Relaxed point defects in La3ScO6 (R-3)

Each is one defect in a periodic cell, named by the atoms that it adds and removes. Nearby atoms may have rearranged, and its site needn't be the most stable one. Unless it was free, the lattice is the bulk crystal's, which may come from another functional.

O in place of one La atom (La17O37Sc6, charge +1, atomic moments summing to 1.7 μB), loosely relaxed in r2SCAN:
60
Lattice="5.0038 -8.6668 0 -5.0038 -8.6668 0 0 0 -11.4247" pbc="T T T"
Sc 0.001 -0.003 -11.423
O -1.148 -12.577 -10.87
O -0.662 -9.597 -10.563
O 1.824 -11.922 -10.51
O -3.718 -7.446 -10.405
O 3.259 -8.709 -10.297
O 0.671 -1.619 -10.147
La -2.544 -5.53 -10.032
La 1.055 -7.944 -9.947
La 1.669 -3.843 -9.943
Sc -0.073 -11.316 -9.692
La 3.487 -10.66 -9.105
La -2.552 -8.978 -9.072
O -1.101 -7.074 -8.868
O 1.51 -5.906 -8.871
O -0.677 -4.196 -8.938
O -0.484 -14.977 -8.372
O -1.788 -11.234 -8.443
O 1.212 -10.039 -8.449
O 0.339 -13.874 -8.326
Sc -0.095 -5.755 -7.585
O -0.731 -15.48 -7.127
O 3.861 -10.178 -6.758
O -3.158 -8.947 -6.75
O 0.584 -7.32 -6.298
O 0.992 -4.401 -6.279
La -2.436 -11.214 -6.174
La 1.544 -9.573 -6.193
O -1.761 -5.517 -6.243
La 0.947 -13.857 -5.833
Sc 0.056 -0.178 -5.627
La -1.548 -7.766 -5.251
La 2.352 -6.072 -5.234
La -0.939 -3.466 -5.222
O -1.08 -12.9 -5.105
O 1.675 -11.761 -5.133
O -0.635 -9.969 -5.138
O 3.162 -8.295 -4.762
O -3.912 -7.182 -4.642
O 0.725 -1.779 -4.604
Sc -0.013 -11.49 -3.778
O -1.189 -7.302 -2.971
O 1.837 -6.041 -3.024
O -0.732 -4.043 -2.951
O 0.689 -13.16 -2.632
O -1.655 -11.317 -2.528
O 1.051 -10.215 -2.494
La 2.556 -8.326 -2.369
La -3.458 -6.752 -2.281
La 0.951 -2.367 -2.282
Sc 0.015 -5.791 -1.888
La -1.499 -13.515 -1.482
La 2.46 -11.919 -1.457
O -0.65 -15.794 -1.353
O 3.955 -10.053 -1.401
La -0.936 -9.235 -1.443
O -3.325 -8.969 -1.39
O 0.754 -7.538 -0.841
O -1.875 -5.522 -0.821
O 1.194 -4.356 -0.811

O in place of one La atom (La17O37Sc6, charge -1, atomic moments summing to 1.7 μB), loosely relaxed in r2SCAN:
60
Lattice="5.0038 -8.6668 0 -5.0038 -8.6668 0 0 0 -11.4247" pbc="T T T"
Sc -0.004 -17.29 -11.383
O -1.133 -12.623 -10.811
O 1.91 -11.789 -10.623
O -0.646 -9.656 -10.559
O 3.233 -8.683 -10.383
O -3.774 -7.426 -10.295
O 0.678 -1.62 -10.167
La 1.064 -7.988 -9.941
La -2.607 -5.452 -9.938
La 1.661 -3.893 -9.885
Sc 0.027 -11.486 -9.545
La 3.512 -10.654 -9.111
La -2.509 -9.005 -9.124
O -0.666 -4.212 -8.906
O -1.118 -7.089 -8.828
O 1.573 -5.976 -8.828
O -0.895 -15.313 -8.38
O 0.85 -13.074 -8.381
O -1.829 -11.257 -8.408
O 1.25 -9.945 -8.428
Sc -0.072 -5.754 -7.633
O -0.845 -15.719 -7.18
O -3.178 -8.972 -6.768
O 3.855 -10.179 -6.724
La 0.926 -13.766 -6.248
La -2.452 -11.214 -6.168
La 1.532 -9.58 -6.162
O 0.594 -7.337 -6.233
O -1.738 -5.522 -6.243
O 1.001 -4.406 -6.249
Sc 0.061 -0.188 -5.59
La -1.576 -7.741 -5.294
O -1.056 -12.939 -5.169
La 2.336 -6.078 -5.182
La -0.949 -3.498 -5.219
O 1.665 -11.808 -5.145
O -0.652 -9.997 -5.149
O 3.157 -8.308 -4.713
O -3.948 -7.152 -4.744
O 0.722 -1.778 -4.56
Sc -0.01 -11.567 -3.805
O -1.194 -7.297 -3.006
O 1.833 -6.038 -2.988
O -0.7 -4.045 -2.955
O 1.049 -10.218 -2.551
O 0.65 -13.136 -2.538
O -1.671 -11.353 -2.542
La -3.472 -6.729 -2.366
La 2.554 -8.33 -2.319
La 0.947 -2.359 -2.228
Sc -0.021 -5.798 -1.861
La 2.46 -11.913 -1.456
O -0.621 -15.772 -1.384
La -1.493 -13.519 -1.416
O 3.968 -10.031 -1.432
La -0.923 -9.264 -1.426
O -3.295 -8.929 -1.382
O 0.722 -7.547 -0.865
O -1.912 -5.521 -0.842
O 1.178 -4.365 -0.771

O in place of one La atom (La17O37Sc6, charge -3), loosely relaxed in r2SCAN:
60
Lattice="5.0038 -8.6668 0 -5.0038 -8.6668 0 0 0 -11.4247" pbc="T T T"
Sc -4.954 -8.622 -11.398
O 3.003 -9.034 -10.93
O -1.149 -12.591 -10.799
O 1.871 -11.784 -10.652
O -0.686 -9.597 -10.506
O -3.657 -7.399 -10.418
O 0.629 -1.572 -10.126
La 1.011 -7.909 -9.868
La -2.613 -5.389 -9.912
La 1.647 -3.846 -9.883
O 3.506 -8.154 -9.805
Sc 0.015 -11.473 -9.523
La 3.457 -10.616 -9.07
La -2.535 -8.944 -9.067
O 1.494 -5.882 -8.878
O -0.727 -4.143 -8.855
O -1.129 -7.047 -8.821
O 0.864 -12.991 -8.38
O -1.86 -11.219 -8.396
O 1.224 -9.897 -8.435
Sc -0.072 -5.709 -7.608
O 3.81 -10.152 -6.735
O -3.137 -8.893 -6.733
O -0.713 -15.585 -6.525
La 0.82 -13.866 -6.282
O 0.608 -7.332 -6.278
O 1.004 -4.388 -6.272
O -1.759 -5.524 -6.242
La -2.495 -11.183 -6.122
La 1.528 -9.57 -6.131
Sc 4.973 -8.614 -5.645
La 2.455 -6.128 -5.295
La -0.975 -3.452 -5.252
La -1.56 -7.709 -5.232
O -1.065 -12.866 -5.103
O 1.651 -11.779 -5.102
O -0.653 -9.965 -5.097
O 3.06 -8.429 -4.562
O 0.719 -1.799 -4.625
O -3.802 -7.24 -4.507
Sc 0.005 -11.549 -3.802
O 1.886 -6.034 -2.965
O -0.692 -4.075 -2.997
O -1.148 -7.3 -2.921
O 0.662 -13.123 -2.501
O -1.65 -11.329 -2.51
O 1.025 -10.204 -2.47
La 0.964 -2.349 -2.358
La 2.536 -8.31 -2.254
La -3.421 -6.709 -2.26
Sc 0.022 -5.772 -1.862
O 4.024 -10.058 -1.576
La 2.499 -11.881 -1.47
La -1.498 -13.503 -1.427
La -0.914 -9.265 -1.373
O -3.304 -8.96 -1.356
O -0.61 -15.757 -1.318
O 0.69 -7.484 -0.78
O -1.85 -5.45 -0.795
O 1.182 -4.312 -0.78

O in place of one La atom (La17O37Sc6, charge -5), loosely relaxed in r2SCAN:
60
Lattice="5.0038 -8.6668 0 -5.0038 -8.6668 0 0 0 -11.4247" pbc="T T T"
Sc -4.941 -8.701 -11.385
O -1.053 -12.146 -11.005
O 2.502 -5.956 -10.935
O 1.979 -11.782 -10.617
O -0.538 -9.469 -10.403
O 3.287 -8.817 -10.447
O -3.717 -7.428 -10.354
O 0.738 -1.608 -10.096
La 1.318 -7.733 -9.963
La -2.578 -5.443 -9.9
La 1.815 -4.091 -9.856
Sc 0.109 -11.365 -9.529
La 3.568 -10.667 -9.078
La -2.462 -9.001 -9.082
O -0.618 -4.244 -8.895
O -1.16 -7.026 -8.77
O 0.875 -13.031 -8.422
O 1.34 -9.911 -8.408
O 1.626 -5.979 -8.398
O -1.749 -11.27 -8.35
Sc -0.113 -5.765 -7.537
O -3.156 -8.961 -6.754
O 3.824 -10.198 -6.732
O -0.715 -15.654 -6.563
La 0.801 -13.917 -6.319
O -1.807 -5.558 -6.186
La -2.52 -11.235 -6.112
La 1.505 -9.625 -6.147
O 0.53 -7.409 -6.138
O 0.945 -4.411 -6.127
Sc 4.966 -8.671 -5.647
La 2.431 -6.196 -5.344
La -1.6 -7.788 -5.192
La -1.016 -3.48 -5.216
O -1.076 -12.944 -5.149
O 1.606 -11.834 -5.144
O -0.678 -10.043 -5.116
O 3.051 -8.493 -4.565
O 0.687 -1.811 -4.615
O -3.844 -7.287 -4.517
Sc -0.024 -11.648 -3.781
O 1.85 -6.087 -2.999
O -0.781 -4.123 -3.01
O -1.184 -7.351 -2.943
O -1.686 -11.392 -2.584
O 0.683 -13.186 -2.506
O 1.036 -10.288 -2.488
La 2.529 -8.337 -2.254
La -3.414 -6.772 -2.263
La 0.96 -2.387 -2.33
Sc 0.015 -5.829 -1.873
La 2.5 -11.941 -1.452
O 3.999 -10.087 -1.464
O -0.544 -15.885 -1.423
La -1.552 -13.618 -1.31
La -0.887 -9.432 -1.258
O -3.237 -9.035 -1.321
O 0.637 -7.627 -0.898
O 1.017 -4.226 -0.892
O -1.864 -5.523 -0.777

O in place of one La atom (La17O37Sc6, charge -2, atomic moments summing to 0.9 μB), loosely relaxed in r2SCAN:
60
Lattice="5.0038 -8.6668 0 -5.0038 -8.6668 0 0 0 -11.4247" pbc="T T T"
O 2.999 -9.005 -10.921
O -1.149 -12.583 -10.792
O 1.881 -11.768 -10.646
O -0.694 -9.586 -10.493
O -3.672 -7.406 -10.44
O 0.621 -1.566 -10.122
La 0.967 -7.919 -9.868
La -2.607 -5.379 -9.917
La 1.646 -3.833 -9.888
O 3.5 -8.14 -9.822
Sc 0.018 -11.469 -9.518
La 3.46 -10.625 -9.064
La -2.556 -8.948 -9.051
O 1.499 -5.912 -8.867
O -0.713 -4.153 -8.869
O -1.128 -7.047 -8.83
O 0.877 -12.989 -8.385
O -1.864 -11.214 -8.4
O 1.224 -9.893 -8.443
Sc -0.089 -5.711 -7.581
O 3.812 -10.157 -6.738
O -3.14 -8.899 -6.735
O -0.716 -15.584 -6.534
La 0.822 -13.87 -6.276
O 0.601 -7.334 -6.285
O 1.006 -4.397 -6.282
O -1.756 -5.528 -6.242
La -2.485 -11.188 -6.118
La 1.528 -9.579 -6.129
Sc 4.971 -8.619 -5.645
La 2.458 -6.133 -5.287
La -0.981 -3.455 -5.251
La -1.564 -7.718 -5.224
O -1.064 -12.872 -5.099
O 1.653 -11.789 -5.098
O -0.649 -9.968 -5.092
O 3.06 -8.435 -4.563
O 0.715 -1.795 -4.63
O -3.805 -7.227 -4.522
Sc 0.007 -11.555 -3.802
O 1.886 -6.032 -2.959
O -0.688 -4.059 -2.986
O -1.146 -7.294 -2.919
O 0.662 -13.123 -2.494
O -1.653 -11.328 -2.51
O 1.031 -10.204 -2.47
La 0.976 -2.364 -2.37
La 2.531 -8.3 -2.264
La -3.421 -6.7 -2.275
Sc 0.024 -5.768 -1.857
La 2.493 -11.881 -1.468
O 4.051 -10.047 -1.523
La -1.495 -13.503 -1.419
La -0.908 -9.258 -1.384
O -3.298 -8.961 -1.359
O -0.607 -15.762 -1.328
O 0.69 -7.487 -0.779
O -1.856 -5.447 -0.792
O 1.184 -4.311 -0.77
Sc -4.931 -8.641 -0.021

O in place of one La atom (La17O37Sc6, charge -4, atomic moments summing to 0.9 μB), loosely relaxed in r2SCAN:
60
Lattice="5.0038 -8.6668 0 -5.0038 -8.6668 0 0 0 -11.4247" pbc="T T T"
Sc -4.953 -8.677 -11.371
O 2.128 -5.88 -11.169
O -1.05 -12.331 -10.918
O 1.979 -11.778 -10.615
O -0.59 -9.547 -10.436
O 3.267 -8.716 -10.422
O -3.708 -7.426 -10.341
O 0.725 -1.608 -10.093
La 1.172 -7.825 -9.951
La -2.558 -5.436 -9.896
La 1.769 -3.993 -9.801
Sc 0.105 -11.416 -9.508
La 3.544 -10.632 -9.078
La -2.473 -8.991 -9.065
O -0.625 -4.219 -8.872
O -1.096 -7.049 -8.812
O 1.64 -5.975 -8.522
O 0.898 -13.036 -8.407
O 1.309 -9.903 -8.419
O -1.761 -11.264 -8.34
Sc -0.068 -5.767 -7.55
O 3.832 -10.199 -6.726
O -3.14 -8.957 -6.736
O -0.711 -15.653 -6.541
La 0.814 -13.922 -6.305
O 0.565 -7.394 -6.168
O -1.78 -5.564 -6.216
O 0.977 -4.412 -6.163
La -2.498 -11.226 -6.092
La 1.527 -9.619 -6.14
Sc 4.97 -8.666 -5.633
La 2.45 -6.19 -5.313
La -1.582 -7.772 -5.21
La -0.996 -3.492 -5.226
O -1.057 -12.936 -5.132
O 1.634 -11.835 -5.136
O -0.653 -10.028 -5.099
O 0.697 -1.815 -4.584
O 3.065 -8.486 -4.545
O -3.824 -7.279 -4.512
Sc 0.009 -11.629 -3.802
O 1.863 -6.093 -2.97
O -0.723 -4.115 -2.981
O -1.17 -7.329 -2.946
O -1.686 -11.404 -2.583
O 0.7 -13.182 -2.513
O 1.045 -10.295 -2.482
La -3.414 -6.775 -2.261
La 0.949 -2.378 -2.336
La 2.541 -8.346 -2.235
Sc 0.019 -5.887 -1.872
O -0.561 -15.83 -1.37
La -1.489 -13.555 -1.388
La 2.512 -11.945 -1.449
O 4.008 -10.087 -1.426
La -0.911 -9.423 -1.307
O -3.265 -9.028 -1.347
O 0.605 -7.704 -0.917
O -1.841 -5.531 -0.777
O 1.079 -4.269 -0.817

O in place of one Sc atom (La18O37Sc5, charge +1), loosely relaxed in r2SCAN:
60
Lattice="5.0038 -8.6668 0 -5.0038 -8.6668 0 0 0 -11.4247" pbc="T T T"
O -0.119 -0.719 -11.387
O -1.183 -13.071 -10.594
O 1.81 -11.796 -10.614
O -0.738 -9.753 -10.609
O 0.52 -1.611 -10.489
O 3.098 -8.458 -10.001
La 1.546 -3.923 -9.965
La 0.861 -8.087 -9.907
O -3.86 -7.209 -9.899
La -2.47 -5.378 -9.921
Sc -0.055 -11.576 -9.512
La -0.887 -15.101 -9.154
La 3.342 -10.613 -9.073
La -2.582 -8.936 -9.138
O -1.047 -7.109 -8.878
O 1.657 -6.01 -8.93
O -0.619 -4.151 -8.904
O -2.006 -11.255 -8.529
O 0.656 -13.251 -8.431
O 1.121 -10.109 -8.395
Sc 0.01 -5.745 -7.575
O -0.706 -15.584 -6.801
O 3.828 -10.149 -6.809
O -3.128 -8.928 -6.828
O 0.654 -7.326 -6.308
O -1.674 -5.52 -6.323
O 1.061 -4.425 -6.295
La 0.931 -13.872 -6.163
La -2.459 -11.178 -6.186
La 1.554 -9.564 -6.101
Sc -4.989 -8.641 -5.717
La -1.536 -7.724 -5.267
La 2.495 -6.128 -5.267
La -0.92 -3.442 -5.263
O -1.029 -12.878 -5.132
O 1.699 -11.786 -5.121
O -0.628 -9.967 -5.098
O 3.16 -8.4 -4.582
O -3.82 -7.183 -4.638
O 0.735 -1.755 -4.637
Sc 0.026 -11.562 -3.844
O -1.115 -7.227 -2.99
O 1.844 -6.043 -2.988
O -0.71 -3.925 -2.937
O 0.678 -13.117 -2.519
O -1.636 -11.33 -2.544
O 1.143 -10.22 -2.52
La 1.049 -2.29 -2.351
La 2.589 -8.209 -2.263
La -3.501 -6.78 -2.271
Sc 0.002 -5.757 -1.91
O -0.678 -15.637 -1.522
La -1.515 -13.494 -1.493
La 2.426 -11.999 -1.494
La -0.833 -9.228 -1.529
O -3.1 -8.975 -1.495
O 4.081 -10.115 -0.861
O 0.736 -7.491 -0.8
O -1.883 -5.505 -0.804
O 1.191 -4.259 -0.83

O in place of one Sc atom (La18O37Sc5, charge -1), loosely relaxed in r2SCAN:
60
Lattice="5.0038 -8.6668 0 -5.0038 -8.6668 0 0 0 -11.4247" pbc="T T T"
Sc -4.984 -8.664 -11.419
O -1.149 -13.031 -10.658
O 1.945 -11.773 -10.605
O -0.674 -9.789 -10.625
O 3.334 -8.457 -10.105
O -3.946 -7.322 -10.138
O 0.61 -1.584 -10.114
La 0.952 -8.072 -9.98
La 1.545 -3.806 -9.953
La -2.46 -5.419 -9.929
Sc -0.012 -11.569 -9.563
La -0.928 -14.962 -9.134
La 3.447 -10.632 -9.146
La -2.48 -9.033 -9.118
O -1.015 -7.094 -9.014
O 1.657 -5.998 -9.006
O -0.632 -4.147 -8.92
O 0.755 -13.258 -8.514
O -1.84 -11.345 -8.49
O 1.155 -10.073 -8.48
Sc -0.014 -5.78 -7.647
O -0.915 -15.044 -6.903
O -2.686 -8.974 -6.891
O 3.713 -10.215 -6.636
O -1.683 -5.518 -6.42
O 1.035 -4.478 -6.373
O 0.615 -7.37 -6.348
La 1.25 -9.669 -6.213
La 0.885 -13.829 -6.136
La -2.51 -11.169 -6.109
O 3.755 -8.824 -6.099
La 2.446 -6.095 -5.359
La -1.63 -7.685 -5.278
La -0.923 -3.564 -5.178
O 1.64 -11.763 -5.074
O -1.098 -12.867 -4.972
O -0.684 -9.976 -4.942
O 3.118 -8.778 -4.762
O -3.619 -6.77 -4.511
O 0.841 -2.199 -4.521
Sc -0.012 -11.576 -3.743
O 1.889 -6.127 -3.014
O -1.134 -7.291 -2.916
O -0.736 -4.104 -2.936
O 1.092 -10.213 -2.46
O 0.646 -13.1 -2.384
O -1.655 -11.331 -2.385
La 2.542 -8.342 -2.339
La -3.428 -6.673 -2.277
La 0.958 -2.35 -2.292
Sc 0.013 -5.824 -1.89
La -1.543 -13.552 -1.502
La 2.492 -11.92 -1.451
La -0.918 -9.258 -1.485
O -0.666 -15.797 -1.304
O 3.95 -9.996 -1.297
O -3.311 -8.914 -1.275
O 0.806 -7.577 -0.845
O -1.82 -5.531 -0.768
O 1.184 -4.336 -0.821

O in place of one Sc atom (La18O37Sc5, charge -3), loosely relaxed in r2SCAN:
60
Lattice="5.0038 -8.6668 0 -5.0038 -8.6668 0 0 0 -11.4247" pbc="T T T"
O -1.123 -13.062 -10.596
O 1.811 -11.794 -10.635
O -0.738 -9.778 -10.612
O 3.126 -8.347 -9.924
La 0.882 -8.042 -9.922
O -3.796 -7.156 -9.873
La -2.432 -5.347 -9.907
La 1.593 -3.833 -9.881
O 0.796 -1.745 -9.557
Sc 0.027 -11.535 -9.479
La 3.551 -10.508 -9.261
La -0.856 -15.099 -9.172
La -2.569 -8.958 -9.114
O -0.624 -4.196 -8.864
O -1.004 -7.06 -8.834
O 1.709 -5.969 -8.807
O 0.749 -13.237 -8.399
O -1.757 -11.306 -8.361
O 1.148 -10.033 -8.444
Sc 0.007 -5.732 -7.59
O -0.676 -15.549 -6.797
O 3.847 -10.11 -6.792
O -3.096 -8.891 -6.744
O 0.65 -7.326 -6.275
O -1.67 -5.502 -6.259
O 1.054 -4.385 -6.264
La 0.943 -13.849 -6.157
La 1.571 -9.572 -6.201
La -2.464 -11.153 -6.147
Sc -4.989 -8.641 -5.711
La 2.492 -6.094 -5.321
La -0.907 -3.4 -5.262
O -1.029 -12.863 -5.155
La -1.529 -7.697 -5.242
O 1.704 -11.753 -5.146
O -0.619 -9.943 -5.142
O 3.126 -8.35 -4.652
O -3.824 -7.143 -4.612
O 0.686 -1.708 -4.609
Sc 0.02 -11.524 -3.837
O -1.114 -7.221 -2.992
O 1.82 -5.984 -3.048
O -0.711 -3.99 -2.976
O 0.65 -13.106 -2.58
O -1.669 -11.306 -2.578
O 1.041 -10.188 -2.576
La 2.528 -8.196 -2.344
La -3.538 -6.793 -2.246
La 0.951 -2.251 -2.237
Sc -0.014 -5.728 -1.908
O -0.74 -15.569 -1.596
La -1.529 -13.446 -1.492
La 2.42 -11.94 -1.492
O 3.784 -9.962 -1.492
La -0.876 -9.222 -1.489
O -3.126 -8.939 -1.531
O 0.732 -7.475 -0.824
O -1.887 -5.522 -0.818
O 1.221 -4.317 -0.794
O -0.655 -2.129 -0.411

O in place of one Sc atom (La18O37Sc5, charge -5), loosely relaxed in r2SCAN:
60
Lattice="5.0038 -8.6668 0 -5.0038 -8.6668 0 0 0 -11.4247" pbc="T T T"
Sc 0.007 -17.286 -11.362
O 1.802 -11.815 -10.757
O -1.163 -13.007 -10.709
O -0.725 -9.744 -10.657
O -3.944 -7.246 -10.097
O 3.346 -8.278 -10.01
La 0.956 -7.988 -10.013
La -2.505 -5.355 -10.042
La 1.544 -3.718 -10.029
O 0.713 -1.468 -9.958
Sc 0.015 -11.506 -9.636
La 3.404 -10.601 -9.298
O -0.645 -4.145 -9.168
La -0.948 -14.873 -9.099
La -2.44 -8.955 -9.107
O -1.034 -7.006 -9.133
O 1.67 -5.894 -9.1
O -1.823 -11.308 -8.561
O 1.1 -9.985 -8.609
O 0.747 -13.182 -8.509
Sc -0.044 -5.655 -7.734
O 3.532 -10.471 -7.019
O -0.927 -15.073 -6.877
O -2.595 -8.912 -6.879
O 0.572 -7.282 -6.594
O 1.045 -4.364 -6.564
O -1.681 -5.451 -6.488
La -2.358 -11.171 -6.202
La 1.516 -9.605 -6.245
La 0.924 -13.821 -6.135
La 2.356 -6.05 -5.351
La -1.48 -7.637 -5.319
La -0.9 -3.261 -5.264
O 1.607 -11.789 -5.07
O -1.062 -12.862 -4.991
O -0.587 -9.946 -5.007
O 2.508 -8.234 -4.745
O -3.537 -6.789 -4.567
O 1.125 -2.247 -4.6
Sc -0.017 -11.538 -3.78
O 3.718 -10.442 -3.311
O -0.643 -4.385 -3.115
O 1.93 -6.071 -2.964
O -1.124 -7.381 -2.944
O 0.646 -13.151 -2.46
La 2.644 -8.498 -2.514
O -1.69 -11.349 -2.413
O 0.988 -10.271 -2.397
La 0.821 -2.315 -2.377
La -3.412 -6.698 -2.334
Sc 0.069 -5.868 -1.951
La 2.601 -11.899 -1.682
La -1.55 -13.56 -1.551
La -0.934 -9.282 -1.496
O -0.621 -15.826 -1.35
O -3.361 -8.933 -1.28
O 0.786 -7.625 -0.857
O -1.846 -5.552 -0.857
O 1.149 -4.307 -0.856
O 3.924 -10.139 -0.676

O in place of one Sc atom (La18O37Sc5, charge -2, atomic moments summing to 0.9 μB), loosely relaxed in r2SCAN:
60
Lattice="5.0038 -8.6668 0 -5.0038 -8.6668 0 0 0 -11.4247" pbc="T T T"
O -1.136 -13.063 -10.612
O 1.807 -11.774 -10.641
O -0.729 -9.773 -10.622
O 3.122 -8.392 -9.902
La 0.887 -8.048 -9.908
O -3.795 -7.153 -9.922
La -2.437 -5.334 -9.902
La 1.582 -3.849 -9.916
O 0.727 -1.681 -9.783
Sc -0.008 -11.536 -9.493
La -0.861 -15.124 -9.198
La 3.476 -10.539 -9.173
La -2.579 -8.949 -9.146
O -0.615 -4.175 -8.861
O -1.024 -7.06 -8.842
O 1.7 -5.97 -8.83
O 0.726 -13.237 -8.415
O -1.849 -11.293 -8.422
O 1.11 -10.055 -8.417
Sc 0.009 -5.73 -7.587
O -0.675 -15.557 -6.806
O 3.839 -10.121 -6.784
O -3.11 -8.892 -6.777
O 0.649 -7.318 -6.276
O -1.671 -5.5 -6.267
O 1.057 -4.387 -6.261
La 0.942 -13.848 -6.167
La -2.462 -11.148 -6.176
La 1.556 -9.555 -6.171
Sc 0.017 -17.3 -5.713
La 2.5 -6.098 -5.322
La -0.915 -3.411 -5.256
La -1.534 -7.696 -5.247
O -1.025 -12.857 -5.15
O 1.7 -11.754 -5.145
O -0.621 -9.943 -5.122
O 3.136 -8.355 -4.629
O -3.826 -7.154 -4.612
O 0.708 -1.717 -4.618
Sc 0.031 -11.528 -3.848
O -1.114 -7.214 -2.99
O 1.818 -5.991 -3.044
O -0.719 -3.943 -2.945
O 0.66 -13.112 -2.559
O -1.643 -11.307 -2.57
O 1.107 -10.208 -2.556
La 2.528 -8.173 -2.327
La 1.018 -2.262 -2.291
La -3.527 -6.818 -2.231
Sc -0.014 -5.73 -1.913
O -0.735 -15.597 -1.563
La -1.527 -13.46 -1.494
La 2.398 -11.979 -1.487
La -0.852 -9.223 -1.498
O -3.111 -8.964 -1.525
O 3.883 -9.937 -1.296
O 0.727 -7.462 -0.816
O -1.894 -5.506 -0.817
O 1.216 -4.301 -0.816
O -0.544 -2.08 -0.301

O in place of one Sc atom (La18O37Sc5, charge -4, atomic moments summing to 0.9 μB), loosely relaxed in r2SCAN:
60
Lattice="5.0038 -8.6668 0 -5.0038 -8.6668 0 0 0 -11.4247" pbc="T T T"
Sc 0.03 -17.269 -11.392
O -1.153 -13.018 -10.695
O 1.838 -11.801 -10.745
O -0.716 -9.758 -10.652
O 3.348 -8.333 -10.085
O -3.948 -7.265 -10.133
O 0.677 -1.499 -10.058
La 0.957 -8.03 -9.997
La -2.494 -5.367 -10.045
La 1.548 -3.743 -10.01
Sc 0.018 -11.518 -9.626
La 3.414 -10.617 -9.229
La -0.942 -14.903 -9.109
La -2.459 -8.976 -9.127
O -1.039 -7.033 -9.125
O 1.676 -5.934 -9.099
O -0.641 -4.162 -9.147
O -1.83 -11.309 -8.561
O 1.114 -10.014 -8.576
O 0.757 -13.206 -8.528
Sc -0.03 -5.692 -7.744
O 3.546 -10.51 -6.974
O -0.914 -15.087 -6.891
O -2.603 -8.929 -6.899
O 0.586 -7.302 -6.577
O 1.048 -4.39 -6.561
O -1.666 -5.453 -6.491
La 0.919 -13.809 -6.152
La -2.378 -11.18 -6.206
La 1.527 -9.609 -6.213
La 2.381 -6.068 -5.363
La -1.492 -7.648 -5.332
La -0.87 -3.373 -5.304
O -1.05 -12.854 -5.013
O 1.663 -11.787 -5.008
O -0.594 -9.958 -5.021
O 2.523 -8.254 -4.686
O -3.54 -6.778 -4.603
O 1.068 -2.262 -4.604
Sc -0.019 -11.532 -3.783
O 3.779 -10.259 -3.137
O -0.671 -4.288 -3.071
O -1.116 -7.35 -2.96
O 1.9 -6.017 -2.97
O 0.63 -13.152 -2.465
O -1.672 -11.339 -2.412
O 0.978 -10.246 -2.399
La 2.529 -8.363 -2.426
La -3.421 -6.702 -2.374
La 0.917 -2.35 -2.367
Sc 0.034 -5.828 -1.943
La 2.529 -11.909 -1.661
La -1.539 -13.549 -1.532
La -0.937 -9.255 -1.488
O -0.624 -15.798 -1.345
O -3.348 -8.918 -1.301
O 3.927 -10.108 -0.91
O -1.878 -5.537 -0.872
O 0.739 -7.57 -0.829
O 1.155 -4.303 -0.838

La in place of one O atom (La19O35Sc6, charge +1, atomic moments summing to 1.2 μB), loosely relaxed in r2SCAN:
60
Lattice="5.0038 -8.6668 0 -5.0038 -8.6668 0 0 0 -11.4247" pbc="T T T"
Sc 0.01 -0.019 -11.418
O -1.127 -12.803 -10.671
O 1.915 -11.744 -10.614
O -0.714 -9.715 -10.605
O -3.835 -7.291 -10.295
La 0.878 -8.045 -10.101
O 0.653 -1.558 -10.105
O 3.374 -8.382 -10
La -2.377 -5.392 -9.978
La 1.572 -3.76 -9.91
La -0.721 -14.749 -9.452
Sc 0.039 -11.4 -9.504
La 3.462 -10.692 -9.088
La -2.575 -8.946 -9.017
O -1.01 -7.101 -8.953
O 1.736 -6.026 -8.961
O -0.583 -4.202 -8.901
O 0.806 -13.196 -8.472
O -1.835 -11.21 -8.43
O 1.212 -9.978 -8.361
La 2.86 -7.88 -7.587
Sc 0.03 -5.792 -7.633
O 3.832 -10.149 -6.737
O -3.036 -9.012 -6.675
O -1.677 -5.588 -6.357
O 0.711 -7.374 -6.338
O 1.025 -4.451 -6.308
La 0.921 -13.901 -6.207
La -2.431 -11.252 -6.156
La 1.414 -9.807 -5.877
Sc -4.847 -8.805 -5.563
La -1.512 -7.729 -5.266
La -0.935 -3.53 -5.277
O -1.036 -12.937 -5.053
La 2.374 -5.992 -5.077
O 1.673 -11.964 -5.001
O -0.737 -10.036 -4.978
O 3.128 -8.304 -4.744
O -3.844 -7.183 -4.642
O 0.718 -1.864 -4.576
Sc -0.056 -11.674 -3.726
O -1.202 -7.272 -2.978
O -0.71 -4.051 -2.977
O 1.84 -6.032 -2.886
O 1.059 -10.218 -2.588
O -1.713 -11.379 -2.456
O 0.593 -13.158 -2.399
La 2.549 -8.335 -2.365
La -3.487 -6.717 -2.312
La 0.907 -2.364 -2.278
Sc -0.046 -5.78 -1.881
La 2.449 -11.906 -1.481
La -0.965 -9.277 -1.521
La -1.58 -13.53 -1.427
O -0.686 -15.771 -1.257
O 3.924 -9.998 -1.285
O -3.353 -8.929 -1.349
O 0.703 -7.59 -0.907
O -1.88 -5.504 -0.832
O 1.121 -4.314 -0.745
